Relaxed point defects in Ta3ZnN (Cmcm)

Each is one defect in a periodic cell, named by the atoms that it adds and removes. Nearby atoms may have rearranged, and its site needn't be the most stable one. Unless it was free, the lattice is the bulk crystal's, which may come from another functional.

One Zn vacancy (N12Ta36Zn11), relaxed in r2SCAN:
59
Lattice="-9.4733 0 0 0 -10.7832 0 4.7367 5.3916 8.3126" pbc="T T T"
N -7.898 -5.383 0.008
N -1.576 -5.383 0.008
N -6.34 -0.024 0.011
N -3.133 -0.024 0.011
N 0 -0.017 0.016
Ta -6.326 -6.852 0.395
Ta -3.148 -6.852 0.395
Ta 0 -6.85 0.402
Ta -4.737 -1.464 0.382
Ta -7.95 -1.521 0.477
Ta -1.523 -1.521 0.477
Zn -7.885 -8.169 2.078
Zn -4.737 -8.152 2.078
Zn -1.588 -8.169 2.078
Ta -4.737 -4.911 2.078
Ta -8.01 -4.742 2.078
Ta -1.464 -4.742 2.078
Zn -6.287 -2.784 2.078
Zn -3.186 -2.784 2.078
Ta -6.306 0.507 2.078
Ta -3.167 0.507 2.078
Ta 0 0.534 2.078
Ta -1.523 -1.521 3.679
Ta 1.523 -1.521 3.679
Ta -6.326 -6.852 3.761
Ta -3.148 -6.852 3.761
Ta 0 -6.85 3.754
Ta -4.737 -1.464 3.774
N -1.576 -5.383 4.148
N 1.576 -5.383 4.148
N -6.34 -0.024 4.145
N -3.133 -0.024 4.145
N 0 -0.017 4.141
N -4.737 -5.385 4.169
Ta -6.323 -3.92 4.548
Ta -3.15 -3.92 4.548
Ta -1.579 1.454 4.546
Ta 1.579 1.454 4.546
Ta 0 -3.912 4.569
Ta -4.737 1.471 4.553
Ta -4.737 -5.914 6.246
Ta -1.582 -5.9 6.246
Ta 1.582 -5.9 6.246
Zn -4.737 -2.62 6.243
Zn -1.587 -2.615 6.237
Zn 1.587 -2.615 6.237
Ta -3.155 -0.508 6.223
Ta 0 -0.523 6.223
Ta 3.155 -0.508 6.223
Zn -3.15 2.777 6.232
Zn 0 2.771 6.226
Zn 3.15 2.777 6.232
Ta -3.158 -3.938 7.923
Ta 0 -3.92 7.916
Ta 3.158 -3.938 7.923
Ta -4.737 1.48 7.9
Ta -1.587 1.471 7.921
Ta 1.587 1.471 7.921
N 0 0.007 8.3
